Relaxed point defects in Ca3GeTe4 (R3m)

Each is one defect in a periodic cell, named by the atoms that it adds and removes. Nearby atoms may have rearranged, and its site needn't be the most stable one. Unless it was free, the lattice is the bulk crystal's, which may come from another functional.

One Te vacancy (Ca24Ge8Te31), relaxed in r2SCAN+rVV10:
63
Lattice="-8.8914 5.1335 7.3591 -8.8914 -5.1335 -7.3591 -17.7829 -10.267 7.3591" pbc="T T T"
Te -8.896 -5.133 -5.513
Ge -13.337 -7.7 -4.099
Ca -11.105 -3.853 -3.665
Te -15.663 -6.357 -1.783
Te -11.027 -6.363 -1.766
Te -4.447 -2.566 -1.837
Te -13.318 -2.527 -1.842
Te -8.899 -2.682 -1.749
Ge -17.791 -5.129 -0.425
Ca -20.014 -8.993 0.013
Ca -15.579 -8.984 0.011
Ca -13.347 -5.117 0.011
Ca -15.556 -1.272 0.013
Ca -6.656 -1.291 0.011
Ca -2.23 -1.284 0.016
Ca -11.136 -1.348 0.055
Te -22.232 -7.696 1.847
Te -13.344 -7.696 1.821
Te -8.916 0.014 1.796
Te -17.782 -7.801 1.908
Te -20.103 -3.794 1.912
Te -15.473 -3.8 1.908
Te -11.217 -3.827 1.936
Te -6.579 -3.792 1.917
Te -13.33 -0.112 1.897
Te -4.452 -0.107 1.917
Te -24.589 -11.471 1.967
Ge -26.684 -10.261 3.323
Ge -17.778 -10.252 3.267
Ge -13.348 -2.579 3.267
Ca -22.224 -10.261 3.689
Ca -24.445 -6.424 3.694
Ca -20.009 -6.42 3.697
Ca -15.536 -6.431 3.718
Ca -17.782 -2.562 3.697
Ca -8.904 -2.565 3.693
Ca -15.563 1.276 3.689
Ca -11.122 1.288 3.684
Ca -6.677 1.293 3.693
Te -26.699 -5.17 5.518
Te -17.784 -5.133 5.528
Te -24.355 -8.919 5.61
Te -20.098 -8.922 5.601
Te -13.324 -5.286 5.619
Te -22.231 -5.236 5.594
Te -15.659 -1.234 5.601
Te -11.022 -1.227 5.584
Te -8.894 2.459 5.584
Ge -30.773 -7.901 6.63
Ge -22.22 -7.684 6.95
Ge -17.792 -0.016 6.95
Ca -17.764 -7.684 7.388
Ca -26.63 -7.649 7.414
Ca -19.995 -3.856 7.382
Ca -15.564 -3.874 7.388
Ca -13.34 0.006 7.375
Te -28.796 -6.367 9.256
Te -24.522 -6.34 9.296
Te -19.921 -6.342 9.309
Te -17.805 -2.678 9.309
Ca -22.221 -5.044 11.1
Ca -20.08 -1.334 11.1
Te -24.313 -3.785 12.978
